Relaxed point defects in MgSiGa2N4 (Pmn21)

Each is one defect in a periodic cell, named by the atoms that it adds and removes. Nearby atoms may have rearranged, and its site needn't be the most stable one. Unless it was free, the lattice is the bulk crystal's, which may come from another functional.

N in place of one Ga atom (Ga15Mg8N33Si8, charge +3, atomic moments summing to 0.7 μB), loosely relaxed in r2SCAN:
64
Lattice="6.4034 5.3871 -5.0908 6.4034 -5.3871 -5.0908 -6.4034 5.3871 -5.0908" pbc="T T T"
N 6.406 4.649 -13.249
Ga 4.813 3.592 -12.728
Ga 7.993 3.602 -12.698
N 6.439 1.026 -10.962
N 4.609 3.592 -10.763
N 8.156 3.633 -10.756
N 1.808 8.985 -10.761
N 9.622 0.714 -10.659
N 1.657 3.279 -10.631
N 3.154 6.006 -10.619
Ga 8.018 1.786 -10.163
Mg 6.412 4.538 -10.167
Mg 0.069 9.928 -10.229
Ga 4.878 1.777 -10.144
N 1.095 2.153 -10.056
Si 3.245 4.355 -10.063
Ga 1.601 7.154 -10.136
N 1.24 1.914 -8.714
N 9.584 -1.07 -8.388
N 3.193 -1.044 -8.41
N 3.227 4.299 -8.362
N -1.489 1.77 -8.224
N 5.009 1.793 -8.211
N 7.841 1.778 -8.222
N 1.452 7.147 -8.202
N -1.405 7.151 -8.225
N 6.422 -0.729 -8.068
N -0.012 4.662 -8.126
N 6.432 4.725 -7.947
Ga 7.973 -1.813 -7.677
Si -0.108 0.908 -7.706
Mg 3.252 0.876 -7.732
Mg 3.229 6.259 -7.655
Ga 4.809 -1.754 -7.623
Mg 9.56 0.834 -7.622
Si 6.43 0.975 -7.603
Ga -1.605 3.625 -7.612
Ga 4.846 3.612 -7.551
Ga 8.039 3.606 -7.608
Ga 1.582 3.719 -7.616
Si 0.016 6.357 -7.614
N 0.053 1.066 -5.98
N 6.417 1.064 -5.866
N 6.651 -4.045 -5.691
N 4.604 -1.765 -5.69
N -1.741 3.547 -5.664
N 1.796 3.605 -5.704
N 3.213 0.739 -5.63
N 4.664 3.651 -5.628
N -2.928 5.957 -5.649
Si 3.18 -0.941 -5.085
Mg 6.293 -0.797 -5.106
Ga -1.588 1.713 -5.086
Ga 1.65 1.769 -5.123
Ga 4.806 1.792 -5.076
Si 3.217 4.42 -5.055
Mg 0.015 4.506 -5.099
Ga 4.66 -3.546 -5.025
Si -3.164 4.327 -5.049
N 3.212 -1.038 -3.344
N 1.487 1.767 -3.174
N -1.376 1.772 -3.094
Mg 3.235 0.868 -2.593
Si 0.088 1.04 -2.544

N in place of one Ga atom (Ga15Mg8N33Si8, charge +1, atomic moments summing to 0.7 μB), loosely relaxed in r2SCAN:
64
Lattice="6.4034 5.3871 -5.0908 6.4034 -5.3871 -5.0908 -6.4034 5.3871 -5.0908" pbc="T T T"
N 6.409 4.662 -13.247
Ga 4.82 3.598 -12.725
Ga 8.003 3.606 -12.707
N 6.458 1.042 -10.961
N 4.621 3.59 -10.762
N 8.159 3.639 -10.757
N 1.826 8.98 -10.768
N 9.638 0.723 -10.658
N 3.362 0.637 -10.632
N 1.629 3.371 -10.616
N 3.151 5.989 -10.621
Ga 4.824 1.727 -10.176
Ga 8.03 1.788 -10.165
Mg 6.402 4.533 -10.171
Mg 0.101 9.96 -10.235
N 1.188 2.085 -10.069
Si 3.211 4.316 -10.088
Ga 1.61 7.159 -10.148
N 1.265 1.894 -8.63
N 3.206 -1.094 -8.415
N 9.585 -1.068 -8.393
N 3.218 4.29 -8.371
N -1.5 1.769 -8.214
N 5.018 1.791 -8.218
N 7.847 1.774 -8.218
N 1.444 7.143 -8.209
N -1.416 7.152 -8.227
N 6.429 -0.734 -8.078
N -0.024 4.669 -8.107
N 6.432 4.715 -7.967
Mg 3.183 0.894 -7.924
Si -0.078 0.944 -7.713
Mg 3.226 6.247 -7.662
Ga 4.81 -1.762 -7.62
Ga 7.983 -1.82 -7.627
Mg 9.569 0.834 -7.621
Si 6.423 0.97 -7.607
Ga -1.619 3.626 -7.601
Ga 4.842 3.602 -7.564
Ga 8.044 3.611 -7.609
Ga 1.564 3.675 -7.636
Si 0.009 6.358 -7.607
Mg -3.169 6.256 -7.549
N 0.061 1.059 -5.971
N 6.415 1.057 -5.866
N 6.598 -4.056 -5.701
N 4.604 -1.747 -5.683
N 3.205 0.748 -5.685
N -1.745 3.514 -5.658
N 1.796 3.612 -5.705
N 4.674 3.66 -5.629
Si 3.183 -0.918 -5.098
Mg 6.32 -0.819 -5.092
Ga -1.588 1.704 -5.079
Ga 1.656 1.769 -5.113
Ga 4.791 1.784 -5.088
Si -3.145 4.403 -5.074
Si 3.218 4.426 -5.06
Mg -0.001 4.511 -5.113
Ga 4.724 -3.545 -5.04
N 3.208 -1.008 -3.349
N 1.495 1.762 -3.159
N -1.366 1.753 -3.082
Si 0.101 1.029 -2.501

N in place of one Ga atom (Ga15Mg8N33Si8, charge -1, atomic moments summing to 0.7 μB), loosely relaxed in r2SCAN:
64
Lattice="6.4034 5.3871 -5.0908 6.4034 -5.3871 -5.0908 -6.4034 5.3871 -5.0908" pbc="T T T"
N 6.404 4.643 -13.217
Ga 4.789 3.591 -12.719
Ga 8.001 3.593 -12.726
N 6.43 1.08 -10.978
N 4.621 3.63 -10.774
N 8.175 3.628 -10.779
N 1.735 3.846 -10.806
N 1.804 8.998 -10.779
N 3.439 0.595 -10.695
N 9.573 0.731 -10.657
N 3.246 6.14 -10.66
Ga 4.787 1.779 -10.179
Ga 8.016 1.783 -10.17
Si 3.178 4.441 -10.185
Mg 6.402 4.508 -10.212
Ga 1.624 7.152 -10.193
N 1.73 1.809 -9.49
N 3.2 -1.078 -8.425
N 9.6 -1.064 -8.427
N 3.213 4.351 -8.422
N -1.436 1.763 -8.235
N 1.398 1.797 -8.223
N 4.994 1.793 -8.225
N 7.835 1.767 -8.221
N -1.439 7.142 -8.232
N 1.428 7.14 -8.239
N 6.385 -0.712 -8.132
N -0.01 4.661 -8.107
N 6.417 4.657 -8.145
Mg 3.28 0.833 -7.716
Mg 9.588 0.846 -7.659
Mg 3.23 6.277 -7.665
Ga 4.825 -1.788 -7.631
Ga 7.979 -1.793 -7.566
Si -0.09 0.9 -7.609
Si 6.405 0.965 -7.619
Ga -1.61 3.615 -7.621
Ga 4.834 3.632 -7.62
Ga 7.997 3.619 -7.629
Ga 1.618 3.74 -7.588
Mg -3.244 6.267 -7.574
Si -0.006 6.358 -7.621
N 6.247 -4.402 -5.926
N 0.033 1.034 -5.901
N 6.392 1.072 -5.88
N 4.611 -1.752 -5.685
N -1.74 3.552 -5.69
N 1.768 3.63 -5.67
N 4.626 3.63 -5.675
N 3.194 0.736 -5.613
Ga 4.801 -3.615 -5.116
Si 3.196 -0.946 -5.087
Mg 6.387 -0.869 -5.122
Ga -1.582 1.755 -5.087
Ga 1.617 1.779 -5.067
Ga 4.787 1.788 -5.088
Si -3.15 4.397 -5.089
Si 3.205 4.44 -5.068
Mg -0.023 4.547 -5.118
Mg 6.45 4.574 -5.146
N 3.199 -1.035 -3.344
N -1.421 1.776 -3.172
N 1.414 1.768 -3.137
Si -0.018 0.96 -2.499

N in place of one Ga atom (Ga15Mg8N33Si8, charge -3, atomic moments summing to 0.7 μB), loosely relaxed in r2SCAN:
64
Lattice="6.4034 5.3871 -5.0908 6.4034 -5.3871 -5.0908 -6.4034 5.3871 -5.0908" pbc="T T T"
N 6.411 4.697 -13.187
Ga 4.815 3.647 -12.735
Ga 7.991 3.628 -12.726
N 6.428 1.089 -10.996
N 8.17 3.636 -10.778
N 4.618 3.665 -10.786
N 1.754 3.784 -10.828
N 1.775 8.943 -10.823
N 3.186 6.153 -10.658
N 9.599 0.768 -10.649
Ga 4.821 1.845 -10.223
Ga 8.026 1.784 -10.182
Si 3.148 4.442 -10.2
Mg 6.384 4.504 -10.178
Ga 1.581 7.136 -10.205
Mg 0.171 10.102 -10.193
N 2.405 0.716 -9.888
N 3.23 -1.139 -8.413
N 9.611 -1.038 -8.422
N 3.196 4.371 -8.435
N 4.954 1.783 -8.265
N -1.432 7.187 -8.251
N -1.456 1.771 -8.211
N 7.801 1.756 -8.242
N 1.408 7.161 -8.247
N 6.373 -0.719 -8.138
N 6.401 4.649 -8.13
N -0.04 4.696 -8.13
Mg 3.086 0.902 -7.862
Mg 3.196 6.269 -7.652
Ga 4.823 -1.796 -7.611
Ga 7.986 -1.813 -7.587
Mg 9.578 0.86 -7.648
Si 6.365 0.952 -7.641
N 1.377 1.844 -7.645
Ga -1.617 3.619 -7.613
Ga 4.798 3.641 -7.618
Ga 7.975 3.608 -7.648
Ga 1.574 3.663 -7.64
Si -0.02 6.37 -7.644
Si -0.043 0.992 -7.514
N 6.298 -4.318 -5.956
N 6.358 1.055 -5.901
N -0.152 0.965 -5.772
N -2.947 6.052 -5.793
N 4.616 -1.747 -5.672
N -1.788 3.604 -5.675
N 1.761 3.741 -5.653
N 4.646 3.671 -5.669
N 3.209 0.735 -5.58
Ga 1.547 1.811 -5.301
Ga 4.844 -3.603 -5.089
Si 3.201 -0.938 -5.096
Mg 6.415 -0.908 -5.137
Ga 4.773 1.813 -5.117
Si -3.261 4.426 -5.081
Si 3.204 4.471 -5.063
Mg -0.035 4.551 -5.121
Ga -1.671 1.789 -5.042
N 3.18 -1.058 -3.355
N 1.373 1.782 -3.24
N -1.47 1.771 -3.14
Mg 3.142 0.911 -2.714
Si -0.027 0.981 -2.532

N in place of one Ga atom (Ga15Mg8N33Si8, charge -5, atomic moments summing to 0.7 μB), loosely relaxed in r2SCAN:
64
Lattice="6.4034 5.3871 -5.0908 6.4034 -5.3871 -5.0908 -6.4034 5.3871 -5.0908" pbc="T T T"
N 6.37 4.63 -13.233
Ga 4.788 3.57 -12.763
Ga 7.97 3.642 -12.742
Mg 3.13 6.107 -12.625
N 1.686 4.15 -11.124
N 6.384 1.097 -10.99
N 4.63 3.628 -10.873
N 8.177 3.611 -10.788
N 1.79 8.941 -10.774
N 9.59 0.756 -10.649
N 3.189 6.107 -10.567
Ga 4.541 1.811 -10.186
Ga 7.993 1.751 -10.175
Ga 1.604 7.084 -10.185
Mg 0.072 9.992 -10.233
Si 3.088 4.222 -10.144
Mg 6.352 4.375 -10.131
N 2.726 2.636 -9.385
N 9.621 -1.085 -8.5
N 3.181 -1.047 -8.474
N 3.325 4.569 -8.339
N -1.438 7.119 -8.282
N 6.331 -0.691 -8.249
N -1.487 1.69 -8.192
N 7.846 1.736 -8.222
N 5.025 1.801 -8.231
N 1.39 7.169 -8.229
N -0.001 4.635 -8.137
N 6.45 4.646 -8.083
Mg 3.086 1.011 -8.019
Ga 1.683 3.496 -7.812
Ga 7.948 -1.803 -7.749
Ga 4.807 -1.725 -7.645
Si 6.395 0.946 -7.643
Ga -1.59 3.549 -7.619
Ga 4.823 3.644 -7.619
Ga 8.015 3.583 -7.613
Si -0.024 6.335 -7.626
Mg 3.194 6.371 -7.61
Si -0.12 0.864 -7.45
N 1.32 1.664 -7.465
N 6.338 -4.356 -5.902
N 6.356 1.068 -5.9
N -2.984 5.872 -5.816
N 4.617 -1.772 -5.691
N -0.216 0.82 -5.707
N -1.734 3.473 -5.682
N 4.647 3.638 -5.681
N 1.767 3.69 -5.714
N 3.224 0.695 -5.579
Ga 1.52 1.733 -5.384
Mg 6.396 -0.888 -5.155
Si -3.146 4.364 -5.155
Mg -0.037 4.546 -5.227
Ga 4.842 -3.643 -5.077
Si 3.204 -0.962 -5.099
Ga 4.756 1.778 -5.134
Si 3.192 4.439 -5.121
Ga -1.684 1.683 -4.975
N 3.207 -1.111 -3.362
N 1.385 1.753 -3.269
N -1.436 1.823 -3.075
Mg 3.142 0.857 -2.651
Si 0.004 0.987 -2.494

N in place of one Si atom (Ga16Mg8N33Si7, charge +1), loosely relaxed in r2SCAN:
64
Lattice="6.4034 5.3871 -5.0908 6.4034 -5.3871 -5.0908 -6.4034 5.3871 -5.0908" pbc="T T T"
N 6.399 4.906 -13.159
Ga 4.786 3.675 -12.685
Ga 8.014 3.674 -12.686
N 6.399 1.053 -10.952
N 1.756 3.569 -10.758
N 4.617 3.626 -10.754
N 8.181 3.626 -10.754
N 1.764 9.014 -10.759
N 3.182 0.726 -10.634
N 9.616 0.727 -10.633
N 3.169 6.086 -10.644
Ga 1.56 1.729 -10.165
Ga 4.786 1.775 -10.16
Ga 8.012 1.775 -10.16
Si 3.172 4.394 -10.153
Mg 6.399 4.516 -10.247
Ga 1.595 7.171 -10.16
N 3.217 -1.062 -8.416
N 9.581 -1.063 -8.415
N 3.15 4.261 -8.407
N 4.964 1.746 -8.212
N 7.833 1.746 -8.212
N 6.399 4.633 -8.152
N -1.419 7.215 -8.206
N 1.41 7.214 -8.206
N 6.399 -0.748 -8.087
N -1.251 1.655 -8.138
N 1.24 1.652 -8.136
N -0.004 4.691 -8.123
Mg 3.187 6.235 -7.674
Ga 4.819 -1.819 -7.632
Ga 7.98 -1.819 -7.632
Mg 3.188 0.836 -7.648
Mg 9.609 0.835 -7.648
Si 6.399 0.945 -7.605
N -0.004 0.968 -7.62
Ga -1.532 3.595 -7.601
Ga 1.523 3.594 -7.601
Ga 4.808 3.592 -7.623
Ga 7.99 3.593 -7.624
Si -0.005 6.381 -7.603
N -0.004 1.04 -6.092
N 6.4 -4.357 -5.925
N 6.399 1.055 -5.863
N 4.639 -1.818 -5.667
N -1.775 3.615 -5.676
N 1.766 3.616 -5.677
N 4.63 3.627 -5.668
N 3.226 0.699 -5.553
Ga -1.636 1.757 -5.155
Ga 1.627 1.757 -5.155
Ga 4.835 -3.658 -5.074
Si 3.223 -0.993 -5.062
Mg 6.399 -0.865 -5.137
Ga 4.8 1.784 -5.07
Si -3.207 4.419 -5.068
Si 3.198 4.42 -5.067
Mg -0.005 4.527 -5.086
Mg 6.399 4.544 -5.116
N 3.244 -1.127 -3.316
N -1.423 1.724 -3.201
N 1.415 1.724 -3.202
Mg 3.208 0.847 -2.584
Si -0.004 0.927 -2.577

N in place of one Si atom (Ga16Mg8N33Si7, charge +3), loosely relaxed in r2SCAN:
64
Lattice="6.4034 5.3871 -5.0908 6.4034 -5.3871 -5.0908 -6.4034 5.3871 -5.0908" pbc="T T T"
N 6.336 4.926 -13.123
Ga 4.69 3.547 -12.702
Mg 3.14 6.193 -12.667
Ga 8.03 3.638 -12.638
N 6.413 1.04 -10.966
N 1.76 3.659 -10.93
N 4.636 3.605 -10.796
N 3.225 0.706 -10.704
N 9.618 0.705 -10.683
N 8.166 3.606 -10.731
N 1.745 9.013 -10.738
N 3.192 6.084 -10.541
Ga 1.724 1.87 -10.253
Si 3.168 4.364 -10.271
Ga 4.805 1.742 -10.166
Ga 8.021 1.751 -10.154
Mg 6.398 4.444 -10.162
Ga 1.569 7.181 -10.145
N 3.079 3.909 -8.529
N 3.174 -1.019 -8.403
N 9.592 -1.039 -8.438
N 2.295 2.494 -8.446
N 5.065 1.746 -8.247
N 7.871 1.728 -8.204
N -1.442 7.172 -8.245
N 1.389 7.199 -8.203
N 6.362 -0.752 -8.089
N -1.242 1.6 -8.091
N 6.376 4.641 -8.095
N -0.089 4.692 -8.145
Ga 7.946 -1.806 -7.732
Mg 3.318 0.896 -7.661
Mg 3.158 6.237 -7.692
Ga 4.786 -1.8 -7.599
Si 6.435 0.932 -7.606
Ga 4.84 3.529 -7.617
Ga -1.607 3.611 -7.555
Ga 7.976 3.573 -7.598
Si -0.034 6.382 -7.604
Ga 1.366 3.743 -7.451
N -0.423 0.723 -7.426
N -0.121 0.948 -6.109
N 6.482 -4.302 -5.856
N 6.406 1.044 -5.866
N 4.61 3.609 -5.687
N 4.627 -1.831 -5.638
N 3.207 0.677 -5.577
N -1.794 3.596 -5.643
N 1.708 3.623 -5.604
Mg 6.403 -0.884 -5.169
Ga 4.829 -3.679 -5.124
Ga 1.66 1.738 -5.145
Ga 4.8 1.763 -5.099
Si -3.231 4.436 -5.066
Si 3.199 4.419 -5.08
Mg 6.387 4.566 -5.127
Si 3.207 -1.012 -5.05
Ga -1.662 1.788 -5.042
Mg -0.068 4.557 -5.036
N 3.211 -1.141 -3.309
N 1.397 1.713 -3.229
N -1.442 1.721 -3.122
Mg 3.188 0.816 -2.612
Si 0.005 0.938 -2.525

N in place of one Si atom (Ga16Mg8N33Si7, charge -1), loosely relaxed in r2SCAN:
64
Lattice="6.4034 5.3871 -5.0908 6.4034 -5.3871 -5.0908 -6.4034 5.3871 -5.0908" pbc="T T T"
N 6.265 4.785 -13.105
Ga 4.757 3.582 -12.689
Ga 7.965 3.75 -12.685
Mg 3.253 6.202 -12.725
N 5.641 5.936 -12.4
N 6.413 1.067 -10.956
N 1.786 3.626 -10.814
N 4.602 3.599 -10.753
N 3.227 0.697 -10.724
N 8.187 3.631 -10.747
N 1.763 9.026 -10.747
N 9.632 0.727 -10.637
N 3.147 6.131 -10.647
Ga 4.774 1.757 -10.168
Ga 8.034 1.773 -10.158
Si 3.189 4.44 -10.164
Mg 6.379 4.47 -10.194
Ga 1.585 7.186 -10.15
Ga 1.655 1.785 -10.093
Mg 0.004 9.98 -10.145
N 3.218 -1.053 -8.425
N 9.585 -1.079 -8.436
N 3.246 4.435 -8.424
N -1.331 1.68 -8.16
N 7.865 1.741 -8.207
N 1.65 1.841 -8.243
N 5.02 1.77 -8.226
N -1.444 7.139 -8.226
N 1.387 7.259 -8.201
N 6.401 -0.733 -8.117
N 6.426 4.64 -8.122
N 0.034 4.696 -8.115
Ga 7.985 -1.826 -7.668
Mg 3.244 0.87 -7.674
Ga 1.637 3.591 -7.684
Ga 4.821 -1.789 -7.621
Si 6.426 0.952 -7.615
Ga -1.49 3.553 -7.599
Ga 4.811 3.62 -7.633
Ga 8.016 3.59 -7.61
Mg 3.179 6.309 -7.641
Si -0.004 6.372 -7.61
N -0.175 0.933 -6.021
N 6.458 -4.324 -5.912
N 6.401 1.047 -5.87
N 4.652 -1.811 -5.659
N -1.759 3.601 -5.663
N 1.776 3.632 -5.712
N 4.646 3.629 -5.673
N 3.226 0.688 -5.567
Ga 1.558 1.732 -5.329
Si 3.232 -0.992 -5.057
Mg 6.427 -0.88 -5.117
Ga -1.662 1.753 -5.067
Ga 4.79 1.776 -5.083
Si -3.188 4.43 -5.084
Si 3.198 4.412 -5.081
Mg 0.014 4.524 -5.127
Ga 4.878 -3.661 -5.038
N 3.261 -1.135 -3.318
N 1.397 1.731 -3.278
N -1.425 1.756 -3.135
Mg 3.178 0.83 -2.637
Si 0.015 0.946 -2.561

N in place of one Si atom (Ga16Mg8N33Si7, charge -3), loosely relaxed in r2SCAN:
64
Lattice="6.4034 5.3871 -5.0908 6.4034 -5.3871 -5.0908 -6.4034 5.3871 -5.0908" pbc="T T T"
N 6.489 4.036 -13.607
Ga 8.002 3.579 -12.75
Ga 4.917 3.732 -12.745
Mg 3.28 6.208 -12.687
N 6.424 1.07 -10.958
N 1.796 3.637 -10.809
N 4.635 3.642 -10.78
N 8.189 3.644 -10.768
N 1.849 9 -10.834
N 3.206 0.732 -10.702
N 9.663 0.748 -10.61
N 3.124 6.153 -10.629
Mg 6.392 4.581 -10.263
Ga 4.785 1.791 -10.217
Ga 8.049 1.785 -10.174
Si 3.209 4.463 -10.181
Ga 1.63 1.791 -10.056
Ga 1.566 7.214 -10.099
N 3.236 -1.067 -8.428
N 9.615 -1.077 -8.442
N 3.263 4.404 -8.45
N 5.02 1.749 -8.261
N 7.866 1.736 -8.225
N 1.654 1.873 -8.211
N 1.506 7.031 -8.163
N -1.469 7.075 -8.186
N 6.421 -0.727 -8.089
N -1.463 1.857 -8.099
N 0.014 4.678 -8.12
N 6.42 4.655 -8.118
Ga 8.02 -1.812 -7.664
Mg 3.225 0.856 -7.679
Ga 1.623 3.626 -7.678
Ga 4.8 3.585 -7.676
Ga 8.041 3.584 -7.659
Ga 4.825 -1.772 -7.597
Si 6.43 0.964 -7.615
Ga -1.558 3.66 -7.58
Mg 3.249 6.229 -7.596
Si 0.005 6.352 -7.619
N -0.878 0.754 -7.257
N -0.267 1.087 -5.969
N 6.454 -4.304 -5.906
N 6.394 1.082 -5.873
N 4.649 -1.771 -5.65
N 4.593 3.617 -5.748
N 1.765 3.688 -5.707
N 3.223 0.728 -5.59
N -1.745 3.681 -5.635
Ga 1.517 1.767 -5.376
Mg 6.434 4.513 -5.264
Si 3.221 -0.943 -5.076
Mg 6.43 -0.851 -5.115
Si 3.208 4.43 -5.082
Si -3.19 4.457 -5.082
Mg 0.02 4.549 -5.097
Ga 4.9 -3.62 -4.953
Ga -1.715 1.825 -5.029
Ga 4.797 1.817 -5.024
N 3.215 -1.039 -3.342
N 1.381 1.762 -3.277
N -1.443 1.78 -3.093
Mg 3.151 0.883 -2.62
Si 0.008 0.976 -2.558

N in place of one Si atom (Ga16Mg8N33Si7, charge -5), loosely relaxed in r2SCAN:
64
Lattice="6.4034 5.3871 -5.0908 6.4034 -5.3871 -5.0908 -6.4034 5.3871 -5.0908" pbc="T T T"
N 6.534 4.017 -13.416
N 5.243 6.132 -12.853
Ga 8.073 3.52 -12.691
Ga 4.882 3.708 -12.741
Mg 3.188 6.19 -12.707
N 6.432 1.076 -10.938
N 4.635 3.642 -10.769
N 1.788 3.693 -10.761
N 1.839 9.021 -10.793
N 3.258 0.713 -10.677
N 9.601 0.706 -10.662
N 8.241 3.628 -10.736
N 3.156 6.147 -10.629
Mg 6.434 4.772 -10.414
Ga 4.8 1.808 -10.175
Ga 8.051 1.791 -10.151
Si 3.226 4.477 -10.151
Mg 0.036 9.942 -10.15
Ga 1.643 1.805 -10.13
Mg 0.027 4.55 -10.147
Ga 1.63 7.203 -10.112
N 3.249 -1.058 -8.408
N 9.576 -1.109 -8.445
N 3.278 4.379 -8.42
N 1.658 1.866 -8.311
N -1.727 1.972 -8.331
N 5.004 1.76 -8.218
N 7.836 1.768 -8.211
N 1.53 6.993 -8.179
N -1.436 7.073 -8.184
N 6.433 -0.699 -8.108
N 0.022 4.669 -8.072
N 6.43 4.668 -8.107
Ga 4.848 -1.751 -7.614
Ga 8.012 -1.786 -7.598
Mg 3.17 0.867 -7.631
Si 6.419 0.977 -7.599
Ga 1.63 3.56 -7.648
Ga 4.844 3.614 -7.64
Ga 8.031 3.631 -7.64
Ga -1.573 3.653 -7.561
Mg 3.271 6.213 -7.636
Si 0.027 6.35 -7.601
N -0.465 0.955 -6.614
N 6.429 1.084 -5.859
N 6.416 -4.337 -5.84
N 4.669 -1.712 -5.676
N 1.78 3.632 -5.698
N 4.635 3.634 -5.695
N 3.297 0.742 -5.562
N -1.729 3.649 -5.62
Ga 1.385 1.661 -5.193
Ga 4.8 -3.585 -5.105
Si 3.248 -0.907 -5.051
Ga -1.441 1.7 -5.093
Si -3.159 4.437 -5.059
Si 3.191 4.398 -5.081
Mg 0.044 4.515 -5.118
Ga 4.815 1.808 -5.022
N 3.21 -0.99 -3.316
N -1.424 1.796 -3.013
N 1.475 1.788 -2.971
Mg 3.206 0.892 -2.563
Si 0.037 0.979 -2.504

N in place of one Si atom (Ga16Mg8N33Si7, charge +2, atomic moments summing to 0.8 μB), loosely relaxed in r2SCAN:
64
Lattice="6.4034 5.3871 -5.0908 6.4034 -5.3871 -5.0908 -6.4034 5.3871 -5.0908" pbc="T T T"
N 6.315 4.86 -13.112
Ga 4.74 3.599 -12.712
Ga 7.995 3.676 -12.656
Mg 3.177 6.197 -12.675
N 6.412 1.04 -10.964
N 1.751 3.651 -10.924
N 4.619 3.597 -10.789
N 3.223 0.698 -10.707
N 9.623 0.709 -10.68
N 8.162 3.612 -10.736
N 1.745 9.008 -10.744
N 3.179 6.077 -10.534
Si 3.16 4.359 -10.266
Ga 4.799 1.747 -10.172
Ga 8.024 1.756 -10.157
Ga 1.717 1.859 -10.248
Mg 6.381 4.466 -10.188
Ga 1.571 7.176 -10.142
N 3.076 3.905 -8.524
N 3.178 -1.02 -8.405
N 9.584 -1.048 -8.435
N 2.291 2.489 -8.44
N 5.065 1.742 -8.248
N 7.874 1.722 -8.203
N -1.446 7.184 -8.236
N 1.386 7.21 -8.199
N 6.363 -0.756 -8.088
N -1.292 1.607 -8.096
N 6.377 4.637 -8.103
N -0.086 4.702 -8.143
Ga 7.953 -1.814 -7.735
Mg 3.317 0.892 -7.653
Mg 3.157 6.256 -7.684
Ga 4.783 -1.808 -7.601
Si 6.437 0.928 -7.606
Ga 4.84 3.531 -7.618
Ga -1.596 3.573 -7.573
Ga 7.98 3.573 -7.606
Si -0.039 6.391 -7.606
N -0.309 0.773 -7.464
Ga 1.361 3.74 -7.448
N -0.092 0.971 -6.068
N 6.476 -4.312 -5.854
N 6.401 1.047 -5.865
N 4.609 3.612 -5.687
N 4.624 -1.833 -5.641
N 3.206 0.683 -5.57
N -1.794 3.588 -5.649
N 1.711 3.629 -5.603
Mg 6.397 -0.883 -5.167
Ga 1.608 1.724 -5.174
Ga 4.841 -3.676 -5.068
Si 3.205 -1.009 -5.054
Ga -1.644 1.761 -5.066
Ga 4.791 1.766 -5.087
Si -3.226 4.426 -5.069
Si 3.195 4.422 -5.073
Mg 6.392 4.562 -5.096
Mg -0.071 4.552 -5.04
N 3.215 -1.14 -3.312
N 1.394 1.708 -3.23
N -1.442 1.717 -3.128
Mg 3.192 0.822 -2.621
Si 0.003 0.934 -2.524

N in place of one Si atom (Ga16Mg8N33Si7, charge -2, atomic moments summing to 0.8 μB), loosely relaxed in r2SCAN:
64
Lattice="6.4034 5.3871 -5.0908 6.4034 -5.3871 -5.0908 -6.4034 5.3871 -5.0908" pbc="T T T"
N 6.451 4.351 -13.356
Ga 4.873 3.616 -12.748
Ga 7.997 3.599 -12.741
Mg 3.273 6.202 -12.716
N 6.422 1.069 -10.969
N 1.793 3.633 -10.815
N 4.62 3.621 -10.786
N 8.203 3.621 -10.764
N 1.808 9.003 -10.803
N 3.212 0.719 -10.712
N 9.66 0.737 -10.613
N 3.144 6.14 -10.646
Mg 6.393 4.552 -10.318
Ga 4.784 1.78 -10.197
Ga 8.043 1.778 -10.167
Si 3.208 4.448 -10.181
Ga 1.637 1.788 -10.074
Ga 1.587 7.181 -10.144
N 3.234 -1.072 -8.428
N 9.62 -1.086 -8.442
N 3.263 4.417 -8.446
N 5.019 1.753 -8.25
N 7.87 1.738 -8.218
N 1.649 1.868 -8.23
N 6.424 4.655 -8.161
N -1.448 7.086 -8.228
N 1.472 7.093 -8.203
N 6.419 -0.73 -8.106
N -1.392 1.867 -8.118
N 0.03 4.685 -8.123
Ga 8.014 -1.811 -7.667
Mg 3.218 0.854 -7.689
Ga 1.637 3.615 -7.686
Ga 4.816 3.602 -7.674
Ga 4.828 -1.772 -7.603
Si 6.429 0.957 -7.623
Ga 8.02 3.596 -7.649
Ga -1.542 3.682 -7.582
Mg 3.223 6.252 -7.61
Si 0.013 6.353 -7.627
N -0.95 0.818 -7.22
N -0.233 1.102 -5.986
N 6.453 -4.329 -5.905
N 6.397 1.06 -5.88
N 4.628 3.614 -5.727
N 1.778 3.675 -5.713
N 4.657 -1.782 -5.645
N 3.201 0.711 -5.591
N -1.757 3.663 -5.647
Ga 1.538 1.78 -5.341
Si 3.219 -0.966 -5.07
Mg 6.436 -0.863 -5.117
Ga 4.785 1.782 -5.077
Si -3.198 4.448 -5.08
Si 3.219 4.418 -5.083
Mg 0.02 4.543 -5.112
Mg 6.432 4.523 -5.128
Ga 4.891 -3.636 -4.998
Ga -1.713 1.823 -5.017
N 3.224 -1.057 -3.332
N 1.385 1.756 -3.279
N -1.436 1.773 -3.099
Mg 3.159 0.876 -2.626
Si 0.011 0.956 -2.561
